Relaxed point defects in Ru2PoTe3 (R-3)

Each is one defect in a periodic cell, named by the atoms that it adds and removes. Nearby atoms may have rearranged, and its site needn't be the most stable one. Unless it was free, the lattice is the bulk crystal's, which may come from another functional.

One interstitial Po atom (Po9Ru16Te24, charge +4), relaxed in r2SCAN+rVV10:
49
Lattice="0 0 -11.0741 -9.2235 5.3252 -3.6914 9.2235 5.3252 -3.6914" pbc="T T T"
Po -4.578 7.995 -15.169
Po 4.548 8.001 -15.153
Ru -4.562 5.305 -14.707
Ru -2.228 9.303 -14.723
Ru 2.222 9.295 -14.749
Te 6.731 5.29 -13.517
Te 1.186 3.351 -13.389
Te -2.293 5.266 -13.401
Te 1.189 7.127 -13.423
Po -0.028 9.824 -13.079
Te -5.739 5.965 -12.444
Te 3.545 5.971 -12.435
Te -2.419 7.895 -12.385
Te -1.26 2.142 -12.312
Ru 2.365 4.075 -11.143
Ru -4.656 7.945 -11.051
Ru -0.029 7.99 -11.061
Ru 4.612 7.959 -11.06
Ru -2.358 4.041 -11.022
Po -0.007 5.33 -10.663
Te 1.273 2.234 -9.835
Te -3.502 5.973 -9.673
Te 5.831 5.973 -9.67
Te 2.317 7.938 -9.693
Te -2.353 2.707 -8.756
Te 3.488 4.647 -8.753
Te -5.808 4.642 -8.692
Te -1.23 8.508 -8.677
Po 0.005 0.169 -8.263
Po -0.014 5.306 -7.762
Ru -0.012 2.676 -7.464
Ru 2.319 6.581 -7.417
Ru -6.921 6.635 -7.287
Ru -2.334 6.595 -7.346
Ru 6.894 6.644 -7.294
Po -4.621 7.949 -7.01
Po 4.614 7.962 -6.987
Te 1.239 8.467 -6.092
Te 2.242 2.543 -6.005
Te -3.446 4.615 -5.971
Te 5.695 4.652 -5.994
Te -1.12 3.209 -5.086
Te 2.271 5.242 -5.101
Te -1.173 7.272 -5.062
Te -6.765 5.314 -4.946
Ru -0.008 5.258 -3.712
Ru 4.532 5.306 -3.721
Po -0.023 0.111 -3.062
Ru 0.007 0.009 -0.028

One interstitial Te atom (Po8Ru16Te25, charge +2), loosely relaxed in r2SCAN+rVV10:
49
Lattice="0 0 -11.0741 -9.2235 5.3252 -3.6914 9.2235 5.3252 -3.6914" pbc="T T T"
Po 4.614 7.958 -15.154
Po -4.595 7.948 -15.125
Ru -2.275 9.301 -14.785
Ru 4.641 5.313 -14.7
Te -2.438 4.855 -13.498
Te -1.171 7.264 -13.483
Te 6.951 5.306 -13.4
Te 1.558 7.308 -13.389
Te -5.761 5.993 -12.463
Te -1.148 1.961 -12.424
Te 3.663 5.863 -12.348
Te -2.623 8.831 -11.997
Ru -6.87 4.005 -11.102
Ru -2.317 3.954 -11.078
Ru 2.325 3.972 -11.074
Ru 0.008 7.989 -11.131
Po -9.179 5.331 -10.702
Po 0.015 5.294 -10.749
Te -3.45 5.991 -9.795
Te 1.139 2.003 -9.717
Te 5.781 6.081 -9.745
Te 2.305 7.975 -9.725
Te -2.3 2.679 -8.751
Te -5.749 4.691 -8.759
Te -1.154 8.647 -8.791
Te 3.376 4.677 -8.75
Po -0.016 5.313 -7.843
Ru -2.313 6.655 -7.499
Ru -4.594 2.686 -7.383
Ru -0.019 2.662 -7.408
Ru 2.279 6.65 -7.405
Ru -6.894 6.666 -7.384
Ru 0.016 10.631 -7.402
Ru 4.463 2.676 -7.33
Po 4.577 7.941 -7.025
Po -4.59 7.967 -6.988
Te 2.241 2.637 -5.992
Te -3.493 4.682 -6.042
Te 1.212 8.669 -6.047
Te 5.676 4.771 -5.858
Te -1.162 7.298 -5.329
Te -1.141 3.286 -5.122
Te -6.923 5.333 -5.077
Te 2.323 5.327 -5.078
Po 0.049 0.049 -4.075
Ru 0.054 5.213 -3.774
Ru -2.309 1.344 -3.692
Ru -4.651 5.296 -3.707
Te 1.202 3.295 -2.345

One interstitial Te atom (Po8Ru16Te25, charge +4), loosely relaxed in r2SCAN+rVV10:
49
Lattice="0 0 -11.0741 -9.2235 5.3252 -3.6914 9.2235 5.3252 -3.6914" pbc="T T T"
Po -4.575 7.987 -15.157
Po 4.557 8.005 -15.146
Ru -4.596 5.311 -14.718
Ru -2.212 9.271 -14.658
Ru 2.216 9.284 -14.704
Te 6.776 5.276 -13.487
Te -2.312 5.245 -13.406
Te 1.269 7.002 -13.423
Te -0.026 9.439 -13.21
Te 3.627 5.935 -12.386
Te -5.758 5.969 -12.436
Te -1.225 2.07 -12.324
Te -2.455 7.86 -12.346
Ru 2.371 4.067 -11.125
Ru -0.023 7.986 -11.065
Ru 4.624 7.97 -11.056
Ru 0.008 0.015 -11.025
Ru -2.348 4.021 -11.036
Ru -4.67 7.947 -11.04
Po -0.011 5.317 -10.662
Te 1.253 2.234 -9.81
Te -3.49 5.972 -9.671
Te 5.837 5.974 -9.651
Te 2.318 7.958 -9.691
Te -2.341 2.722 -8.749
Te -5.803 4.643 -8.687
Te 3.477 4.661 -8.738
Te -1.186 8.605 -8.7
Po 0.001 0.252 -8.13
Po -0.024 5.356 -7.758
Ru -0.017 2.738 -7.428
Ru -2.333 6.646 -7.364
Ru 2.307 6.612 -7.403
Ru -6.913 6.651 -7.307
Ru 6.868 6.669 -7.311
Po -4.618 7.972 -7.008
Po 4.59 7.981 -6.981
Te 1.217 8.515 -6.058
Te 2.241 2.56 -6
Te -3.47 4.66 -5.981
Te 5.697 4.675 -5.992
Te -1.158 3.252 -5.093
Te 2.284 5.256 -5.099
Te -1.176 7.27 -5.055
Te -6.853 5.328 -4.967
Ru -0.013 5.243 -3.711
Ru 4.553 5.32 -3.701
Po -0.036 0.182 -3.487
Te 1.181 3.327 -2.313

Ru in place of one Po atom (Po7Ru17Te24, charge +2), loosely relaxed in r2SCAN+rVV10:
48
Lattice="0 0 -11.0741 -9.2235 5.3252 -3.6914 9.2235 5.3252 -3.6914" pbc="T T T"
Te -1.148 7.32 -16.143
Ru 4.606 5.325 -14.76
Ru -2.042 9.454 -14.743
Te -2.298 5.319 -13.41
Te 6.969 5.335 -13.438
Te 1.09 7.345 -13.396
Te -5.77 6 -12.466
Te 3.461 5.983 -12.46
Te -2.279 8.005 -12.432
Po -4.675 2.701 -11.454
Po 4.654 2.69 -11.426
Ru -2.318 4 -11.071
Ru 2.303 4 -11.066
Ru 0.016 7.963 -11.075
Ru -7.218 4.174 -11.017
Po 0.007 5.305 -10.653
Ru 9.205 5.332 -10.517
Te 1.143 1.964 -9.737
Te -3.445 5.991 -9.723
Te 5.822 6.026 -9.723
Te 2.308 7.97 -9.706
Te -2.321 2.65 -8.77
Te 3.458 4.68 -8.759
Te -1.145 8.628 -8.782
Te -5.781 4.675 -8.731
Po -9.211 5.322 -7.871
Po -0.007 5.267 -7.734
Ru -0.012 2.365 -7.361
Ru -4.604 2.658 -7.404
Ru 4.611 2.67 -7.411
Ru -2.307 6.647 -7.38
Ru -6.89 6.667 -7.388
Ru 2.312 6.654 -7.375
Ru 6.907 6.66 -7.393
Po -4.583 7.992 -6.963
Po 4.609 7.988 -6.99
Te 2.326 2.601 -6.025
Te -3.457 4.666 -6.015
Te 5.748 4.683 -6.009
Te 1.125 8.689 -6.033
Te -1.141 3.29 -5.061
Te -6.9 5.335 -5.079
Te 2.311 5.319 -5.069
Ru -9.22 5.326 -3.744
Ru -4.598 5.32 -3.687
Ru 0.008 5.324 -3.714
Te 1.179 3.319 -2.329
Te -1.178 2.01 -1.394

Ru in place of one Po atom (Po7Ru17Te24, charge +4), loosely relaxed in r2SCAN+rVV10:
48
Lattice="0 0 -11.0741 -9.2235 5.3252 -3.6914 9.2235 5.3252 -3.6914" pbc="T T T"
Ru 0.007 10.644 -15.259
Po -4.55 8.02 -15.149
Ru 4.588 5.34 -14.772
Ru -2.031 9.462 -14.719
Te -2.311 5.306 -13.404
Te 6.867 5.349 -13.41
Te 1.096 7.339 -13.398
Te -5.726 6.006 -12.466
Te 3.453 5.996 -12.467
Te -1.155 1.986 -12.439
Te -2.32 7.996 -12.426
Po -4.662 2.719 -11.475
Ru -2.307 4.005 -11.064
Ru 2.328 4.02 -11.066
Ru -0.001 8.019 -11.124
Ru 4.593 7.995 -11.084
Ru -7.185 4.16 -11.043
Ru -0.004 0.004 -10.878
Po 0.013 5.344 -10.669
Te 1.209 2.034 -9.707
Te -3.438 5.991 -9.712
Te 5.814 6.037 -9.709
Te 2.282 7.974 -9.708
Te -2.359 2.674 -8.76
Te 3.47 4.673 -8.761
Te -1.133 8.644 -8.765
Te -5.782 4.661 -8.728
Po -0.016 5.25 -7.758
Ru 4.616 2.668 -7.401
Ru -2.313 6.646 -7.386
Ru 2.33 6.617 -7.382
Ru -0.011 2.352 -7.333
Te 2.329 2.601 -6.017
Te -3.464 4.666 -6.022
Te 5.77 4.682 -6.012
Te 1.157 8.591 -6.029
Te -6.939 5.327 -5.06
Te 2.299 5.302 -5.062
Te -1.156 7.29 -5.064
Te -1.139 3.323 -5.042
Po -0.011 0.014 -4.483
Ru -2.283 1.321 -3.726
Ru 2.289 1.322 -3.735
Ru -4.6 5.327 -3.706
Ru -0.003 5.322 -3.7
Po -4.606 2.665 -3.315
Po 4.61 2.662 -3.292
Te 1.177 3.314 -2.321

Ru in place of one Po atom (Po7Ru17Te24, charge -2), loosely relaxed in r2SCAN+rVV10:
48
Lattice="0 0 -11.0741 -9.2235 5.3252 -3.6914 9.2235 5.3252 -3.6914" pbc="T T T"
Te 1.165 8.699 -17.078
Te -1.17 7.328 -16.125
Ru -2.168 9.387 -14.73
Te -2.312 5.301 -13.406
Te 6.957 5.318 -13.399
Te 1.089 7.377 -13.407
Te 3.475 5.975 -12.451
Te -5.749 5.968 -12.44
Te -2.291 8.031 -12.43
Po -4.661 2.69 -11.427
Po 4.63 2.677 -11.426
Ru -2.306 3.994 -11.082
Ru 2.292 3.993 -11.072
Ru 0.008 7.967 -11.087
Ru 4.608 7.987 -11.077
Ru -7.05 4.078 -11.014
Po 0 5.316 -10.657
Te 1.14 1.978 -9.706
Te -3.427 5.987 -9.72
Te 5.86 6.017 -9.727
Te 2.308 7.964 -9.708
Te -1.112 8.638 -8.775
Te -2.322 2.683 -8.748
Te -5.808 4.656 -8.723
Te 3.439 4.668 -8.75
Po -0.006 5.287 -7.715
Ru 4.613 2.668 -7.388
Ru 6.911 6.649 -7.381
Ru -6.899 6.661 -7.393
Ru -2.302 6.663 -7.378
Ru 2.313 6.659 -7.381
Ru -0.003 2.451 -7.34
Ru -0.013 0.06 -6.993
Po -4.597 7.983 -6.983
Po 4.616 7.983 -6.985
Te 2.311 2.579 -6.028
Te -3.47 4.684 -6.019
Te 5.748 4.689 -6.01
Te -6.922 5.35 -5.077
Te 2.305 5.349 -5.063
Te -1.121 3.282 -5.04
Po -0.003 0.01 -4.342
Ru -4.62 5.318 -3.706
Ru 0.003 5.326 -3.697
Ru 4.616 5.314 -3.688
Te 1.184 3.323 -2.332
Te -1.188 1.979 -1.386
Ru 0.006 0.012 -0.014

Ru in place of one Po atom (Po7Ru17Te24, charge +1, atomic moments summing to 1 μB), loosely relaxed in r2SCAN+rVV10:
48
Lattice="0 0 -11.0741 -9.2235 5.3252 -3.6914 9.2235 5.3252 -3.6914" pbc="T T T"
Te 1.129 8.688 -17.089
Ru -2.069 9.427 -14.742
Te -2.306 5.317 -13.407
Te 6.956 5.339 -13.429
Te 1.096 7.361 -13.395
Te -5.769 5.996 -12.456
Te 3.46 5.988 -12.464
Te -2.282 8.003 -12.429
Po -4.672 2.697 -11.458
Po 4.644 2.686 -11.43
Ru -2.311 3.994 -11.074
Ru 2.301 4.003 -11.069
Ru 0.011 7.965 -11.074
Ru -7.142 4.14 -11.013
Po 0.005 5.311 -10.66
Ru 9.173 5.345 -10.572
Te 1.149 1.976 -9.726
Te -3.44 5.979 -9.72
Te 5.834 6.021 -9.722
Te 2.306 7.973 -9.71
Te -2.316 2.647 -8.764
Te 3.463 4.671 -8.758
Te -1.134 8.639 -8.776
Te -5.788 4.672 -8.731
Po 9.218 5.327 -7.921
Po -0.005 5.274 -7.743
Ru 0.001 2.407 -7.356
Ru -4.604 2.658 -7.397
Ru 4.617 2.667 -7.396
Ru -6.889 6.657 -7.383
Ru -2.304 6.652 -7.383
Ru 2.313 6.655 -7.381
Po -4.588 7.984 -6.969
Po 4.607 7.987 -6.986
Te 2.324 2.594 -6.016
Te -3.462 4.673 -6.017
Te 5.757 4.686 -6.009
Te -1.141 3.3 -5.06
Te -6.916 5.332 -5.07
Te 2.307 5.323 -5.074
Te -1.148 7.317 -5.073
Ru -2.312 1.344 -3.695
Ru -4.607 5.32 -3.691
Ru 0.008 5.327 -3.706
Ru 4.604 5.315 -3.69
Te 1.175 3.316 -2.332
Te -1.173 1.997 -1.389
Ru -0.002 0.004 -0.026

Ru in place of one Po atom (Po7Ru17Te24, charge +3, atomic moments summing to 0.9 μB), loosely relaxed in r2SCAN+rVV10:
48
Lattice="0 0 -11.0741 -9.2235 5.3252 -3.6914 9.2235 5.3252 -3.6914" pbc="T T T"
Po -4.554 8.017 -15.153
Ru 4.592 5.333 -14.765
Ru -2.053 9.441 -14.729
Te -2.305 5.306 -13.403
Te 6.883 5.343 -13.407
Te 1.095 7.346 -13.391
Te -5.737 6.015 -12.464
Te 3.451 6 -12.462
Te -2.316 7.994 -12.419
Po -4.677 2.707 -11.472
Ru -9.218 5.322 -11.481
Ru -2.315 3.99 -11.072
Ru 2.325 4.012 -11.071
Ru -0.009 7.992 -11.112
Ru -7.168 4.156 -11.041
Ru 0.003 0.009 -10.898
Po 0.008 5.322 -10.676
Te 1.189 2.039 -9.698
Te -3.434 5.988 -9.717
Te 5.817 6.023 -9.71
Te 2.278 7.986 -9.716
Te -2.353 2.672 -8.759
Te 3.464 4.676 -8.759
Te -1.139 8.664 -8.773
Te -5.772 4.66 -8.72
Po -0.017 5.248 -7.766
Ru -4.62 2.67 -7.379
Ru 4.618 2.673 -7.394
Ru -6.919 6.642 -7.432
Ru 2.315 6.63 -7.394
Ru -2.303 6.653 -7.389
Ru -0.011 2.375 -7.329
Po -4.609 7.982 -6.988
Po 4.614 7.981 -7.003
Te 2.329 2.611 -6.018
Te -3.466 4.682 -6.014
Te 5.763 4.701 -6.015
Te 1.157 8.605 -6.017
Te -6.932 5.338 -5.069
Te 2.306 5.313 -5.071
Te -1.152 7.283 -5.063
Te -1.146 3.324 -5.033
Po -0.009 0.004 -4.559
Ru -2.291 1.333 -3.725
Ru -4.604 5.325 -3.696
Ru 0.009 5.318 -3.691
Te 1.19 3.297 -2.332
Te -1.15 1.981 -1.38

Ru in place of one Te atom (Po8Ru17Te23, charge +2), loosely relaxed in r2SCAN+rVV10:
48
Lattice="0 0 -11.0741 -9.2235 5.3252 -3.6914 9.2235 5.3252 -3.6914" pbc="T T T"
Te -1.162 7.315 -16.121
Po 4.602 7.991 -15.147
Ru -2.285 9.191 -14.502
Te 6.924 5.301 -13.409
Te -2.31 5.39 -13.373
Te 1.118 7.349 -13.433
Te -5.763 5.968 -12.457
Ru -2.3 7.84 -12.517
Te -1.175 2.026 -12.432
Te 3.461 5.987 -12.45
Po 4.59 2.662 -11.421
Ru -4.364 7.996 -11.234
Ru -0.286 7.994 -11.232
Ru -6.927 4.005 -11.069
Ru 2.312 4.023 -11.064
Ru -2.316 3.982 -11.04
Po -9.212 5.33 -10.678
Po -0.009 5.325 -10.69
Te 1.14 2.023 -9.703
Te -3.395 5.996 -9.72
Te 5.785 6.006 -9.673
Te 2.304 7.96 -9.714
Te -5.777 4.688 -8.751
Te 3.458 4.691 -8.752
Te -1.168 8.635 -8.762
Te -2.307 2.658 -8.748
Po -0.018 5.34 -7.775
Ru -4.596 2.662 -7.399
Ru -0.009 2.663 -7.388
Ru -6.924 6.648 -7.374
Ru -2.313 6.677 -7.378
Ru 2.296 6.65 -7.369
Te 2.304 2.647 -6.028
Te -3.48 4.684 -6.006
Te 5.791 4.695 -6.037
Te 1.162 8.66 -6.016
Te -1.15 3.344 -5.06
Te -6.922 5.321 -5.072
Te 2.32 5.331 -5.069
Po -0.044 0.031 -4.084
Ru -2.311 1.367 -3.682
Ru -9.211 5.319 -3.716
Ru -4.647 5.33 -3.701
Ru 0.034 5.327 -3.712
Ru 4.597 5.32 -3.698
Po -4.619 2.676 -3.293
Po 4.61 2.666 -3.283
Te 1.177 3.33 -2.327

Ru in place of one Te atom (Po8Ru17Te23, charge -2), loosely relaxed in r2SCAN+rVV10:
48
Lattice="0 0 -11.0741 -9.2235 5.3252 -3.6914 9.2235 5.3252 -3.6914" pbc="T T T"
Te -1.192 7.296 -16.126
Ru -2.29 9.214 -14.628
Te 6.915 5.274 -13.409
Te 1.07 7.361 -13.424
Te -2.319 5.539 -13.341
Te 3.467 5.98 -12.453
Ru -2.305 7.989 -12.506
Te -1.19 2.011 -12.432
Te -5.738 5.952 -12.449
Po -4.618 2.672 -11.447
Po 4.606 2.661 -11.409
Ru -4.517 7.951 -11.153
Ru -6.916 4.004 -11.071
Ru 2.309 4.003 -11.08
Ru -0.105 7.968 -11.141
Ru -2.303 3.992 -11.042
Po -9.214 5.324 -10.701
Po 0.003 5.326 -10.709
Te 1.133 2.02 -9.707
Te -3.395 6.01 -9.749
Te 5.797 5.98 -9.681
Te 2.303 7.938 -9.716
Te -1.138 8.626 -8.774
Te -2.299 2.68 -8.742
Te -5.793 4.671 -8.739
Te 3.438 4.65 -8.745
Po -0.005 5.334 -7.769
Po 9.184 5.326 -7.783
Ru -4.592 2.659 -7.383
Ru -0.005 2.669 -7.388
Ru -2.309 6.667 -7.393
Ru 2.318 6.653 -7.366
Ru 0.002 10.64 -7.399
Te 5.753 4.673 -6.059
Te 2.313 2.619 -6.035
Te -3.479 4.685 -6.015
Te 1.175 8.653 -6.023
Te -6.931 5.331 -5.062
Te 2.306 5.337 -5.051
Te -1.131 3.318 -5.049
Ru 2.294 1.326 -3.671
Ru -2.314 1.352 -3.691
Ru -4.65 5.338 -3.712
Ru 0.006 5.32 -3.702
Ru 4.6 5.329 -3.704
Po -4.604 2.684 -3.296
Po 4.617 2.674 -3.298
Te 1.176 3.339 -2.341

Ru in place of one Te atom (Po8Ru17Te23, charge +1, atomic moments summing to 1 μB), loosely relaxed in r2SCAN+rVV10:
48
Lattice="0 0 -11.0741 -9.2235 5.3252 -3.6914 9.2235 5.3252 -3.6914" pbc="T T T"
Te -1.163 7.315 -16.129
Po 4.596 7.993 -15.147
Ru -2.305 9.205 -14.558
Po 0.002 10.647 -14.364
Te 6.922 5.307 -13.407
Te -2.302 5.431 -13.358
Te 1.1 7.358 -13.43
Te -5.759 5.966 -12.465
Te 3.449 5.991 -12.455
Ru -2.259 7.892 -12.518
Te -1.175 2.024 -12.432
Po 4.586 2.652 -11.419
Ru -4.443 7.975 -11.204
Ru -0.247 7.985 -11.2
Ru -6.926 4.01 -11.068
Ru 2.307 4.02 -11.071
Ru -2.321 3.98 -11.04
Po -0.012 5.316 -10.688
Te 1.14 2.025 -9.701
Te -3.4 6.002 -9.73
Te 5.789 5.997 -9.673
Te 2.309 7.956 -9.709
Te -5.769 4.683 -8.75
Te 3.458 4.677 -8.752
Te -1.169 8.646 -8.759
Te -2.307 2.665 -8.748
Po -0.011 5.333 -7.774
Ru -4.594 2.656 -7.394
Ru -0.011 2.657 -7.39
Ru -6.917 6.646 -7.372
Ru 2.304 6.647 -7.368
Ru -2.308 6.675 -7.383
Te 5.78 4.682 -6.051
Te 2.313 2.653 -6.032
Te -3.472 4.682 -6.009
Te 1.171 8.657 -6.016
Te -1.145 3.336 -5.058
Te -6.921 5.323 -5.071
Te 2.317 5.328 -5.062
Po -0.039 0.029 -4.087
Ru -2.304 1.363 -3.681
Ru -9.209 5.322 -3.709
Ru -4.65 5.324 -3.703
Ru 0.022 5.324 -3.71
Ru 4.597 5.323 -3.701
Po -4.61 2.67 -3.29
Po 4.615 2.668 -3.283
Te 1.176 3.326 -2.333

Ru in place of one Te atom (Po8Ru17Te23, charge -1, atomic moments summing to 1.3 μB), loosely relaxed in r2SCAN+rVV10:
48
Lattice="0 0 -11.0741 -9.2235 5.3252 -3.6914 9.2235 5.3252 -3.6914" pbc="T T T"
Te -1.181 7.312 -16.122
Po 4.598 7.994 -15.141
Ru -2.293 9.23 -14.626
Te 6.922 5.281 -13.409
Te -2.309 5.463 -13.352
Te 1.084 7.363 -13.424
Te -5.748 5.959 -12.457
Te 3.461 5.975 -12.452
Ru -2.284 7.937 -12.474
Te -1.18 2.02 -12.43
Po 4.602 2.665 -11.41
Ru -4.505 7.968 -11.165
Ru -0.149 7.979 -11.161
Ru -6.924 4.005 -11.076
Ru 2.305 4.006 -11.072
Ru -2.313 3.989 -11.044
Po -9.219 5.324 -10.692
Po -0.004 5.32 -10.698
Te 1.129 2.024 -9.7
Te -3.401 6.012 -9.74
Te 5.797 5.981 -9.677
Te 2.319 7.944 -9.719
Te -2.297 2.665 -8.751
Te -1.157 8.634 -8.767
Te -5.786 4.673 -8.748
Te 3.442 4.667 -8.744
Po -0.007 5.335 -7.766
Po 9.182 5.334 -7.779
Ru -4.588 2.654 -7.399
Ru -0.011 2.666 -7.384
Ru -6.927 6.646 -7.367
Ru -2.31 6.667 -7.386
Ru 2.307 6.659 -7.372
Te 2.31 2.628 -6.032
Te -3.484 4.681 -6.018
Te 5.766 4.677 -6.05
Te 1.172 8.658 -6.023
Te -1.143 3.329 -5.052
Te -6.922 5.328 -5.07
Te 2.319 5.346 -5.059
Ru -2.309 1.356 -3.682
Ru -9.215 5.324 -3.712
Ru -4.646 5.334 -3.706
Ru 0.02 5.328 -3.717
Ru 4.602 5.324 -3.7
Po -4.608 2.678 -3.297
Po 4.613 2.667 -3.291
Te 1.184 3.338 -2.338

Po in place of one Ru atom (Po9Ru15Te24, charge +2), relaxed in r2SCAN+rVV10:
48
Lattice="0 0 -11.0741 -9.2235 5.3252 -3.6914 9.2235 5.3252 -3.6914" pbc="T T T"
Po 4.599 7.992 -15.164
Ru 2.315 9.306 -14.758
Te -2.285 5.354 -13.414
Te 1.131 7.339 -13.411
Te 6.652 5.318 -13.28
Te -1.308 2.236 -12.593
Te -5.728 5.961 -12.475
Te 3.431 6.009 -12.469
Te -2.309 8.015 -12.456
Po 4.612 2.671 -11.476
Ru -2.33 4.045 -11.081
Ru 2.338 4.045 -11.096
Ru 6.906 3.989 -11.072
Ru -4.608 7.986 -11.093
Ru -0.009 7.978 -11.114
Po -9.215 5.321 -10.707
Po 0.005 5.333 -10.707
Te -3.48 5.969 -9.724
Te 5.801 5.991 -9.734
Te 2.307 7.934 -9.724
Te 1.281 2.25 -9.583
Te -1.276 8.399 -8.912
Te -2.296 2.715 -8.769
Te -5.794 4.66 -8.762
Te 3.49 4.679 -8.771
Po 0.001 5.315 -7.785
Ru -4.607 2.663 -7.403
Ru 0.02 2.671 -7.378
Ru -2.331 6.605 -7.397
Ru 2.338 6.601 -7.414
Ru -6.899 6.657 -7.418
Po -4.606 7.976 -7.014
Te 2.318 2.632 -6.034
Te -3.42 4.639 -6.023
Te 5.732 4.686 -6.018
Te 1.315 8.411 -5.902
Te -6.644 5.329 -5.209
Te -1.123 3.305 -5.082
Te 2.295 5.294 -5.08
Te -1.189 7.315 -5.079
Po -0.005 0.003 -4.094
Ru -2.312 1.34 -3.736
Po -9.22 5.324 -3.71
Ru -4.551 5.325 -3.71
Ru 0.004 5.323 -3.711
Ru 4.56 5.323 -3.707
Po -4.593 2.657 -3.328
Te 1.197 3.333 -2.34

Po in place of one Ru atom (Po9Ru15Te24, charge +4, atomic moments summing to 1.8 μB), relaxed in r2SCAN+rVV10:
48
Lattice="0 0 -11.0741 -9.2235 5.3252 -3.6914 9.2235 5.3252 -3.6914" pbc="T T T"
Po 4.594 7.987 -15.153
Ru 2.31 9.315 -14.754
Te -2.293 5.358 -13.404
Te 1.13 7.335 -13.403
Te 6.615 5.317 -13.245
Te -1.316 2.245 -12.594
Te -5.732 5.966 -12.455
Te 3.426 6.004 -12.459
Te -2.318 8.015 -12.446
Po 4.612 2.673 -11.466
Po -0.008 10.641 -11.467
Ru -2.326 4.026 -11.064
Ru 2.332 4.035 -11.092
Ru 6.915 3.996 -11.075
Ru -4.61 7.984 -11.08
Ru -0.006 7.974 -11.103
Ru 4.614 7.979 -11.076
Po -9.214 5.324 -10.691
Po 0.002 5.326 -10.695
Te -3.484 5.969 -9.712
Te 5.803 5.991 -9.711
Te 2.292 7.932 -9.715
Te 1.286 2.254 -9.564
Te -1.279 8.388 -8.906
Te -2.292 2.709 -8.752
Te -5.79 4.645 -8.752
Te 3.489 4.674 -8.757
Po 0.002 5.316 -7.775
Ru 0.011 2.667 -7.37
Ru -6.91 6.644 -7.399
Ru -2.327 6.609 -7.377
Ru 2.329 6.616 -7.403
Po 0.004 10.645 -7.388
Po -4.609 7.969 -7.004
Te 2.322 2.631 -6.025
Te -3.421 4.638 -6.014
Te 5.738 4.675 -6.015
Te 1.324 8.398 -5.869
Te -6.611 5.325 -5.228
Te -1.125 3.303 -5.07
Te 2.293 5.286 -5.062
Te -1.187 7.302 -5.067
Ru -2.304 1.33 -3.709
Ru -4.574 5.326 -3.691
Ru 0 5.318 -3.696
Ru 4.576 5.315 -3.707
Po -4.591 2.655 -3.315
Te 1.195 3.336 -2.327

Po in place of one Ru atom (Po9Ru15Te24, charge +3, atomic moments summing to 0.9 μB), relaxed in r2SCAN+rVV10:
48
Lattice="0 0 -11.0741 -9.2235 5.3252 -3.6914 9.2235 5.3252 -3.6914" pbc="T T T"
Po 4.6 7.991 -15.163
Ru 2.311 9.315 -14.764
Te -2.285 5.36 -13.411
Te 1.134 7.335 -13.407
Te 6.651 5.309 -13.282
Te -1.313 2.246 -12.61
Te -5.723 5.961 -12.476
Te 3.434 6.005 -12.464
Te -2.309 8.015 -12.451
Po 4.617 2.672 -11.478
Ru -2.316 4.029 -11.076
Ru 2.332 4.03 -11.103
Ru 6.904 3.995 -11.068
Ru -4.61 7.985 -11.093
Ru -0.004 7.983 -11.108
Po -9.22 5.323 -10.705
Po 0.008 5.334 -10.706
Te -3.48 5.969 -9.727
Te 5.796 5.998 -9.732
Te 2.31 7.946 -9.727
Te 1.289 2.255 -9.571
Te -1.282 8.395 -8.922
Te -2.3 2.702 -8.767
Te -5.791 4.656 -8.764
Te 3.488 4.678 -8.768
Po -0.001 5.315 -7.787
Ru -4.608 2.664 -7.403
Ru 0.014 2.666 -7.385
Ru -2.324 6.618 -7.391
Ru 2.325 6.618 -7.418
Ru -6.898 6.653 -7.419
Ru 6.916 6.654 -7.419
Po -4.61 7.976 -7.014
Te 2.316 2.629 -6.038
Te -3.423 4.643 -6.027
Te 5.725 4.683 -6.016
Te 1.322 8.4 -5.883
Te -6.641 5.338 -5.207
Te -1.127 3.305 -5.086
Te 2.298 5.287 -5.084
Te -1.194 7.316 -5.071
Po 0.002 0.001 -4.096
Po -9.22 5.323 -3.708
Ru -4.55 5.328 -3.71
Ru 0.004 5.323 -3.715
Ru 4.561 5.322 -3.706
Po -4.593 2.659 -3.329
Te 1.2 3.336 -2.349

Po in place of one Ru atom (Po9Ru15Te24, charge +5, atomic moments summing to 0.9 μB), relaxed in r2SCAN+rVV10:
48
Lattice="0 0 -11.0741 -9.2235 5.3252 -3.6914 9.2235 5.3252 -3.6914" pbc="T T T"
Te -1.185 7.3 -16.129
Po 4.594 7.986 -15.152
Ru -4.574 5.329 -14.764
Te -2.293 5.365 -13.4
Te 1.133 7.33 -13.398
Te 6.614 5.313 -13.244
Te -1.326 2.254 -12.611
Te -5.725 5.963 -12.45
Te 3.43 5.998 -12.453
Te -2.317 8.017 -12.441
Po 4.62 2.674 -11.465
Po -0.005 10.64 -11.47
Ru -6.918 3.994 -11.066
Ru -2.316 4.013 -11.06
Ru 2.322 4.011 -11.102
Ru 6.915 4.002 -11.069
Ru -4.61 7.983 -11.079
Ru 0 7.977 -11.096
Ru 4.614 7.982 -11.077
Po -9.216 5.327 -10.686
Po 0.002 5.323 -10.694
Te -3.485 5.969 -9.712
Te 5.799 5.997 -9.713
Te 2.299 7.939 -9.716
Te 1.296 2.261 -9.548
Te -1.289 8.379 -8.925
Te -2.298 2.701 -8.751
Te -5.79 4.641 -8.753
Te 3.491 4.671 -8.756
Po 0.002 5.319 -7.775
Ru 0.006 2.664 -7.378
Ru -6.911 6.639 -7.402
Ru -2.317 6.632 -7.367
Ru 2.32 6.628 -7.407
Ru 6.921 6.649 -7.4
Po 0.003 10.644 -7.39
Po -4.616 7.968 -7.004
Te 2.32 2.628 -6.027
Te -3.423 4.644 -6.017
Te 5.731 4.678 -6.018
Te 1.332 8.388 -5.855
Te -6.609 5.33 -5.227
Te -1.128 3.307 -5.076
Te 2.293 5.278 -5.065
Ru 0 5.318 -3.697
Ru 4.578 5.313 -3.706
Po -4.59 2.657 -3.316
Te 1.192 3.34 -2.341
